Relaxed structures from a DFT study of Hf on Ge's site at the 30° Shockley partial in Ge (Fd-3m)

They can include metastable forms and reference structures, such as a clean host or a free molecule. Learned potentials proposed many of the starting structures, and made any amorphous part.

The defect in the dipole's cell (Ge575Hf, charge +2), relaxed in r2SCAN:
576
Lattice="21.4749 -19.7064 0.976 20.3655 19.7064 -0.8394 0 0 16.0607" pbc="T T T"
Ge 12.511 9.42 -0.334
Ge 28.773 10.252 -0.278
Ge 17.222 6.144 -0.161
Ge 26.498 6.96 -0.181
Ge 19.523 9.417 -0.153
Ge 26.473 9.413 -0.199
Ge 14.851 10.229 -0.218
Ge 14.876 12.7 -0.2
Ge 24.165 13.514 -0.152
Ge 17.279 3.684 -0.088
Ge 24.256 3.684 -0.063
Ge 24.191 6.14 -0.131
Ge 19.544 6.956 -0.132
Ge 21.842 10.232 -0.15
Ge 21.85 12.693 -0.123
Ge 17.215 13.509 -0.134
Ge 17.278 15.973 -0.058
Ge 24.204 15.973 -0.083
Ge 21.951 2.862 -0.041
Ge 19.615 16.805 -0.033
Ge 19.756 -0.413 0.098
Ge 15.198 0.405 0.081
Ge 22.058 0.405 0.084
Ge 29.221 0.443 0.086
Ge 17.592 -3.686 0.226
Ge 19.898 -2.869 0.202
Ge 12.932 -0.427 0.158
Ge 12.97 -2.899 0.289
Ge 26.923 -2.843 0.293
Ge 29.331 -6.952 0.436
Ge 10.747 -6.299 0.458
Ge 31.661 -6.102 0.535
Ge 10.739 -3.891 0.456
Ge 31.677 -3.61 0.484
Ge 8.409 -7.02 0.581
Ge 6.139 -2.89 0.693
Ge 34.079 -2.923 0.788
Ge 6.202 -0.405 0.868
Ge 34.113 -0.468 0.978
Ge 3.943 0.431 0.97
Ge 41.274 -0.428 1.113
Ge 38.982 0.418 1.159
Ge 4.232 2.889 1.203
Ge 6.601 3.689 1.28
Ge 6.648 6.157 1.372
Ge 32.213 3.021 1.528
Ge 34.541 3.796 1.467
Ge 34.596 6.236 1.531
Ge 8.996 6.939 1.584
Ge 11.344 10.265 1.646
Ge 13.71 6.135 1.749
Ge 29.963 7.003 1.684
Ge 29.946 9.446 1.701
Ge 9.597 -0.65 1.79
Ge 11.433 2.812 1.755
Ge 13.754 3.669 1.836
Ge 27.671 6.147 1.815
Ge 16.038 6.955 1.829
Ge 16.026 9.42 1.803
Ge 18.355 10.233 1.85
Ge 25.312 10.226 1.816
Ge 25.312 12.679 1.837
Ge 18.46 2.862 1.944
Ge 25.435 2.865 1.945
Ge 27.736 3.69 1.887
Ge 20.713 6.137 1.885
Ge 23.027 6.953 1.875
Ge 23.001 9.41 1.855
Ge 18.372 12.696 1.878
Ge 20.697 13.515 1.892
Ge 23.072 16.807 1.946
Ge 25.579 0.407 2.049
Ge 20.774 3.678 1.952
Ge 20.751 15.976 1.968
Ge 16.289 -0.418 2.14
Ge 23.273 -0.414 2.078
Ge 11.746 0.385 2.137
Ge 18.591 0.406 2.101
Ge 18.759 -16.813 2.184
Ge 21.084 -15.985 2.17
Ge 21.08 -3.684 2.218
Ge 16.425 -2.876 2.231
Ge 23.396 -2.87 2.227
Ge 30.475 -0.268 2.18
Ge 21.141 -13.522 2.252
Ge 16.536 -12.672 2.297
Ge 23.468 -12.704 2.268
Ge 16.534 -10.222 2.332
Ge 23.49 -10.237 2.304
Ge 18.846 -9.412 2.296
Ge 18.822 -6.956 2.285
Ge 25.819 -6.95 2.334
Ge 14.175 -6.163 2.349
Ge 21.137 -6.143 2.277
Ge 14.13 -3.707 2.294
Ge 28.136 -3.642 2.336
Ge 25.821 -9.421 2.352
Ge 28.152 -6.12 2.416
Ge 9.58 -3.006 2.43
Ge 30.466 -2.756 2.427
Ge 30.492 -10.282 2.517
Ge 11.898 -9.459 2.456
Ge 11.882 -7.018 2.478
Ge 32.833 -6.955 2.581
Ge 7.253 -6.213 2.604
Ge 7.274 -3.774 2.647
Ge 35.181 -6.17 2.772
Ge 35.222 -3.699 2.845
Ge 7.575 0.38 2.795
Hf 32.849 0.88 2.802
Ge 37.583 -2.914 2.93
Ge 2.829 -0.426 2.969
Ge 0.542 0.418 3.029
Ge 37.809 -0.447 3.142
Ge 35.531 0.416 3.211
Ge 7.8 2.827 3.27
Ge 35.668 2.92 3.449
Ge 10.175 6.081 3.627
Ge 33.432 7.007 3.564
Ge 10.171 3.584 3.688
Ge 31.141 3.796 3.674
Ge 31.113 6.23 3.683
Ge 12.509 6.935 3.729
Ge 12.512 9.42 3.682
Ge 28.787 10.242 3.73
Ge 26.509 6.964 3.828
Ge 26.478 9.418 3.813
Ge 14.848 10.237 3.797
Ge 14.867 12.711 3.818
Ge 14.95 2.854 3.887
Ge 28.888 2.853 3.897
Ge 17.273 3.676 3.929
Ge 24.261 3.68 3.944
Ge 17.217 6.138 3.854
Ge 24.201 6.139 3.88
Ge 19.54 6.952 3.882
Ge 19.523 9.414 3.86
Ge 21.843 10.232 3.863
Ge 21.858 12.694 3.888
Ge 17.206 13.516 3.884
Ge 24.175 13.514 3.86
Ge 24.226 15.976 3.925
Ge 28.968 0.378 4.03
Ge 21.956 2.862 3.969
Ge 17.262 15.98 3.968
Ge 19.597 16.807 3.984
Ge 19.801 -0.413 4.097
Ge 26.675 -0.409 4.105
Ge 15.076 0.401 4.127
Ge 22.103 0.404 4.079
Ge 22.219 -16.816 4.17
Ge 17.628 -15.974 4.215
Ge 24.558 -15.986 4.192
Ge 17.599 -3.693 4.239
Ge 19.904 -2.871 4.214
Ge 12.767 -0.453 4.233
Ge 17.666 -13.513 4.293
Ge 24.621 -13.523 4.279
Ge 19.986 -12.702 4.268
Ge 26.96 -12.713 4.344
Ge 19.997 -10.239 4.302
Ge 22.318 -9.426 4.307
Ge 15.348 -6.971 4.345
Ge 22.3 -6.965 4.294
Ge 17.655 -6.15 4.294
Ge 24.623 -6.154 4.325
Ge 24.575 -3.694 4.258
Ge 12.972 -2.901 4.31
Ge 26.89 -2.861 4.3
Ge 13.067 -10.264 4.433
Ge 26.988 -10.243 4.373
Ge 15.369 -9.424 4.352
Ge 29.326 -9.432 4.496
Ge 29.335 -6.948 4.451
Ge 10.7 -6.17 4.481
Ge 10.683 -3.707 4.487
Ge 31.669 -3.606 4.49
Ge 8.405 -7.016 4.594
Ge 31.672 -6.099 4.556
Ge 6.184 -2.922 4.698
Ge 6.4 -0.455 4.814
Ge 34.053 -2.859 4.857
Ge 4.097 0.41 4.931
Ge 41.194 -0.423 5.142
Ge 38.893 0.419 5.215
Ge 4.255 2.879 5.205
Ge 34.363 -0.419 5.283
Ge 32.122 0.549 5.322
Ge 6.615 3.682 5.274
Ge 6.657 6.152 5.376
Ge 34.564 3.771 5.505
Ge 34.582 6.213 5.554
Ge 9.002 6.939 5.594
Ge 32.274 2.964 5.679
Ge 29.96 6.999 5.72
Ge 29.944 9.444 5.724
Ge 11.346 10.266 5.662
Ge 11.403 2.794 5.784
Ge 13.7 6.122 5.768
Ge 27.664 6.153 5.834
Ge 16.032 6.946 5.843
Ge 16.025 9.413 5.813
Ge 25.312 10.223 5.83
Ge 13.737 3.651 5.856
Ge 27.714 3.697 5.884
Ge 20.716 6.136 5.896
Ge 23.029 6.951 5.885
Ge 23.001 9.408 5.867
Ge 18.354 10.228 5.862
Ge 18.376 12.692 5.886
Ge 25.307 12.675 5.856
Ge 20.701 13.515 5.9
Ge 23.082 16.809 5.948
Ge 18.465 2.861 5.955
Ge 25.419 2.865 5.964
Ge 20.777 3.677 5.963
Ge 20.759 15.977 5.971
Ge 16.327 -0.42 6.105
Ge 23.233 -0.418 6.124
Ge 30.091 -0.441 6.114
Ge 18.62 0.405 6.083
Ge 25.525 0.407 6.103
Ge 18.74 -16.815 6.212
Ge 21.069 -15.987 6.188
Ge 21.073 -3.69 6.236
Ge 16.43 -2.878 6.238
Ge 23.386 -2.875 6.244
Ge 21.132 -13.525 6.27
Ge 16.526 -12.688 6.321
Ge 23.458 -12.706 6.285
Ge 23.481 -10.243 6.32
Ge 18.84 -9.42 6.315
Ge 18.815 -6.963 6.306
Ge 25.801 -6.97 6.349
Ge 21.13 -6.149 6.296
Ge 14.136 -3.712 6.314
Ge 28.084 -3.689 6.35
Ge 11.579 0.359 6.258
Ge 16.527 -10.234 6.351
Ge 11.896 -9.463 6.443
Ge 25.811 -9.434 6.369
Ge 11.885 -7.024 6.441
Ge 14.18 -6.168 6.356
Ge 28.129 -6.154 6.43
Ge 30.416 -2.86 6.444
Ge 30.494 -10.281 6.531
Ge 32.836 -6.955 6.6
Ge 7.246 -6.219 6.624
Ge 9.549 -2.996 6.577
Ge 7.254 -3.782 6.695
Ge 35.178 -6.16 6.795
Ge 35.222 -3.684 6.884
Ge 2.888 -0.421 6.916
Ge 7.395 0.419 6.914
Ge 37.582 -2.889 6.959
Ge 0.594 0.418 6.985
Ge 9.531 -0.643 7.25
Ge 37.741 -0.421 7.226
Ge 35.448 0.465 7.346
Ge 7.766 2.85 7.303
Ge 35.664 2.928 7.487
Ge 10.166 6.086 7.646
Ge 33.425 7.016 7.587
Ge 10.154 3.592 7.709
Ge 31.133 3.74 7.728
Ge 31.122 6.192 7.71
Ge 12.505 6.935 7.745
Ge 12.514 9.418 7.696
Ge 28.773 10.25 7.739
Ge 26.497 6.962 7.845
Ge 26.472 9.414 7.829
Ge 14.852 10.231 7.807
Ge 14.88 12.703 7.825
Ge 14.964 2.852 7.899
Ge 28.856 2.892 7.905
Ge 17.281 3.68 7.94
Ge 17.225 6.139 7.865
Ge 24.19 6.14 7.897
Ge 19.546 6.953 7.895
Ge 19.525 9.414 7.873
Ge 21.843 10.231 7.877
Ge 21.852 12.693 7.902
Ge 17.219 13.512 7.893
Ge 24.166 13.513 7.875
Ge 24.205 15.973 7.942
Ge 21.945 2.86 7.987
Ge 24.249 3.683 7.962
Ge 17.284 15.975 7.971
Ge 19.621 16.806 7.993
Ge 19.752 -0.415 8.128
Ge 26.702 -0.417 8.124
Ge 15.203 0.404 8.111
Ge 22.052 0.402 8.112
Ge 28.982 0.439 8.089
Ge 22.23 -16.817 8.174
Ge 17.62 -15.979 8.247
Ge 24.568 -15.99 8.193
Ge 19.896 -2.873 8.232
Ge 12.935 -0.428 8.187
Ge 17.665 -13.519 8.316
Ge 24.627 -13.527 8.287
Ge 19.983 -12.703 8.287
Ge 19.998 -10.242 8.319
Ge 22.317 -9.427 8.324
Ge 22.3 -6.966 8.311
Ge 24.622 -6.154 8.341
Ge 17.644 -6.149 8.312
Ge 17.591 -3.69 8.256
Ge 24.565 -3.693 8.276
Ge 12.971 -2.899 8.319
Ge 26.885 -2.871 8.322
Ge 26.967 -12.724 8.354
Ge 26.988 -10.252 8.387
Ge 13.05 -10.242 8.45
Ge 15.362 -9.426 8.37
Ge 15.336 -6.973 8.363
Ge 29.325 -9.439 8.511
Ge 29.327 -6.955 8.468
Ge 10.746 -6.299 8.488
Ge 10.739 -3.891 8.486
Ge 31.663 -3.614 8.524
Ge 8.409 -7.022 8.603
Ge 31.664 -6.106 8.573
Ge 6.139 -2.888 8.718
Ge 34.034 -2.837 8.889
Ge 6.203 -0.403 8.89
Ge 3.944 0.433 8.989
Ge 41.301 -0.428 9.127
Ge 39.018 0.416 9.184
Ge 4.232 2.889 9.23
Ge 34.242 -0.382 9.345
Ge 6.601 3.689 9.309
Ge 6.649 6.156 9.402
Ge 34.56 3.775 9.533
Ge 34.584 6.214 9.573
Ge 8.997 6.938 9.614
Ge 29.948 7.033 9.712
Ge 29.937 9.469 9.727
Ge 11.348 10.261 9.676
Ge 9.595 -0.649 9.818
Ge 11.433 2.811 9.784
Ge 32.255 3.004 9.752
Ge 13.711 6.133 9.779
Ge 27.662 6.161 9.848
Ge 16.031 9.412 9.825
Ge 25.311 10.228 9.845
Ge 13.755 3.668 9.866
Ge 27.707 3.705 9.917
Ge 20.713 6.137 9.915
Ge 16.041 6.949 9.854
Ge 23.026 6.953 9.904
Ge 23 9.411 9.884
Ge 18.358 10.229 9.876
Ge 18.378 12.692 9.902
Ge 25.311 12.681 9.866
Ge 20.702 13.513 9.919
Ge 18.46 2.862 9.975
Ge 25.414 2.868 9.978
Ge 20.774 3.678 9.983
Ge 20.76 15.974 9.993
Ge 23.079 16.806 9.973
Ge 23.237 -0.417 10.126
Ge 30.082 -0.399 10.127
Ge 18.596 0.406 10.136
Ge 25.526 0.41 10.108
Ge 18.773 -16.818 10.222
Ge 21.091 -15.985 10.199
Ge 16.293 -0.418 10.172
Ge 11.745 0.385 10.166
Ge 21.143 -13.525 10.282
Ge 16.527 -12.685 10.339
Ge 23.468 -12.708 10.298
Ge 23.485 -10.244 10.334
Ge 18.84 -9.419 10.329
Ge 18.817 -6.962 10.317
Ge 21.13 -6.148 10.31
Ge 14.131 -3.706 10.324
Ge 21.072 -3.689 10.252
Ge 16.427 -2.875 10.262
Ge 23.384 -2.874 10.263
Ge 16.528 -10.232 10.366
Ge 25.814 -9.433 10.383
Ge 25.802 -6.968 10.365
Ge 14.175 -6.161 10.38
Ge 28.13 -6.15 10.449
Ge 28.084 -3.684 10.371
Ge 32.236 0.647 10.398
Ge 30.493 -10.282 10.548
Ge 11.895 -9.454 10.488
Ge 11.882 -7.015 10.509
Ge 9.579 -3.005 10.458
Ge 30.406 -2.83 10.457
Ge 32.843 -6.961 10.61
Ge 7.25 -6.209 10.627
Ge 7.272 -3.771 10.673
Ge 35.192 -6.174 10.797
Ge 7.57 0.379 10.824
Ge 35.242 -3.705 10.872
Ge 37.609 -2.902 10.958
Ge 2.844 -0.427 10.992
Ge 0.565 0.418 11.049
Ge 37.899 -0.443 11.176
Ge 35.643 0.402 11.247
Ge 7.798 2.825 11.3
Ge 35.704 2.884 11.475
Ge 33.431 7.017 11.6
Ge 10.17 3.583 11.718
Ge 31.1 3.894 11.719
Ge 10.174 6.079 11.658
Ge 31.092 6.303 11.72
Ge 12.514 9.415 11.712
Ge 12.51 6.932 11.759
Ge 26.474 9.425 11.845
Ge 14.854 10.219 11.819
Ge 28.777 10.265 11.755
Ge 14.882 12.686 11.832
Ge 14.95 2.855 11.918
Ge 28.874 2.892 11.918
Ge 17.217 6.139 11.884
Ge 24.196 6.143 11.914
Ge 19.54 6.953 11.913
Ge 26.501 6.971 11.862
Ge 19.523 9.415 11.89
Ge 21.843 10.233 11.894
Ge 21.858 12.695 11.919
Ge 17.216 13.505 11.91
Ge 24.176 13.514 11.891
Ge 21.951 2.863 12.004
Ge 17.273 3.677 11.96
Ge 24.253 3.685 11.981
Ge 17.281 15.968 11.987
Ge 24.226 15.976 11.956
Ge 19.612 16.803 12.011
Ge 19.8 -0.411 12.141
Ge 22.1 0.407 12.134
Ge 28.924 0.423 12.112
Ge 22.227 -16.816 12.199
Ge 17.638 -15.979 12.249
Ge 24.563 -15.985 12.222
Ge 19.904 -2.869 12.25
Ge 26.655 -0.41 12.153
Ge 15.076 0.402 12.158
Ge 17.676 -13.519 12.325
Ge 24.625 -13.523 12.309
Ge 19.991 -12.7 12.298
Ge 20 -10.239 12.333
Ge 22.319 -9.424 12.338
Ge 22.3 -6.963 12.326
Ge 17.656 -6.147 12.326
Ge 17.6 -3.691 12.271
Ge 24.569 -3.691 12.294
Ge 12.972 -2.898 12.34
Ge 26.886 -2.862 12.342
Ge 12.766 -0.451 12.263
Ge 26.962 -12.713 12.375
Ge 26.989 -10.243 12.404
Ge 15.37 -9.417 12.383
Ge 15.349 -6.966 12.375
Ge 24.622 -6.152 12.357
Ge 13.07 -10.256 12.464
Ge 29.328 -9.433 12.526
Ge 29.337 -6.949 12.481
Ge 10.699 -6.164 12.511
Ge 10.681 -3.702 12.517
Ge 31.689 -3.607 12.521
Ge 8.399 -6.999 12.621
Ge 31.676 -6.1 12.577
Ge 6.184 -2.924 12.729
Ge 6.398 -0.456 12.848
Ge 34.084 -2.867 12.875
Ge 4.093 0.409 12.967
Ge 32.326 0.636 12.975
Ge 34.476 -0.43 13.221
Ge 41.252 -0.431 13.173
Ge 38.975 0.416 13.232
Ge 4.255 2.878 13.237
Ge 6.615 3.681 13.306
Ge 6.657 6.151 13.407
Ge 34.599 3.776 13.508
Ge 32.302 3.002 13.615
Ge 34.6 6.216 13.578
Ge 9.002 6.938 13.625
Ge 29.939 7.06 13.745
Ge 11.345 10.264 13.69
Ge 11.402 2.794 13.815
Ge 13.699 6.122 13.8
Ge 16.025 9.413 13.846
Ge 29.934 9.488 13.752
Ge 13.736 3.651 13.887
Ge 27.71 3.702 13.922
Ge 20.714 6.139 13.929
Ge 27.662 6.162 13.866
Ge 16.032 6.946 13.875
Ge 23.027 6.954 13.919
Ge 22.999 9.411 13.9
Ge 18.355 10.227 13.894
Ge 25.31 10.225 13.864
Ge 18.377 12.691 13.919
Ge 25.306 12.677 13.89
Ge 20.702 13.514 13.934
Ge 30.3 -0.349 14.04
Ge 18.465 2.865 13.988
Ge 25.419 2.868 13.997
Ge 20.777 3.681 13.998
Ge 20.76 15.975 14.006
Ge 23.083 16.808 13.983
Ge 16.324 -0.418 14.138
Ge 18.615 0.409 14.119
Ge 18.762 -16.816 14.24
Ge 21.083 -15.983 14.219
Ge 23.261 -0.41 14.174
Ge 25.566 0.414 14.174
Ge 21.141 -13.521 14.299
Ge 16.537 -12.677 14.345
Ge 23.465 -12.699 14.316
Ge 23.489 -10.235 14.35
Ge 18.845 -9.413 14.345
Ge 18.82 -6.957 14.337
Ge 21.135 -6.142 14.328
Ge 14.136 -3.707 14.344
Ge 21.079 -3.683 14.27
Ge 16.43 -2.874 14.269
Ge 23.393 -2.868 14.283
Ge 11.576 0.359 14.289
Ge 16.534 -10.225 14.38
Ge 25.819 -9.422 14.399
Ge 25.815 -6.954 14.379
Ge 14.181 -6.161 14.386
Ge 28.121 -3.656 14.381
Ge 11.897 -9.452 14.471
Ge 11.886 -7.015 14.47
Ge 28.147 -6.13 14.458
Ge 30.457 -2.8 14.455
Ge 30.494 -10.283 14.561
Ge 32.837 -6.957 14.626
Ge 9.548 -2.995 14.609
Ge 7.245 -6.218 14.66
Ge 7.252 -3.781 14.73
Ge 35.194 -6.204 14.805
Ge 35.253 -3.75 14.867
Ge 7.392 0.417 14.949
Ge 37.599 -2.911 14.973
Ge 2.89 -0.422 14.961
Ge 0.597 0.416 15.035
Ge 37.812 -0.444 15.212
Ge 9.529 -0.643 15.283
Ge 35.537 0.418 15.279
Ge 7.764 2.849 15.335
Ge 35.665 2.893 15.5
Ge 31.106 3.81 15.628
Ge 33.44 7.03 15.602
Ge 10.153 3.592 15.74
Ge 10.165 6.085 15.677
Ge 31.126 6.244 15.698
Ge 12.504 6.936 15.776
Ge 14.963 2.854 15.931
Ge 28.879 2.877 15.922
Ge 22.233 -16.817 16.209
Ge 24.57 -15.989 16.227
Ge 26.864 -0.383 16.155
Ge 17.613 -15.982 16.264
Ge 17.67 -13.519 16.338
Ge 24.628 -13.526 16.318
Ge 19.987 -12.7 16.314
Ge 20.004 -10.237 16.348
Ge 22.314 -6.955 16.34
Ge 17.647 -6.144 16.341
Ge 24.596 -3.673 16.306
Ge 26.967 -12.722 16.385
Ge 26.99 -10.249 16.417
Ge 15.367 -9.417 16.396
Ge 22.324 -9.418 16.354
Ge 15.339 -6.966 16.391
Ge 24.638 -6.137 16.371
Ge 13.056 -10.23 16.474
Ge 29.325 -9.436 16.541
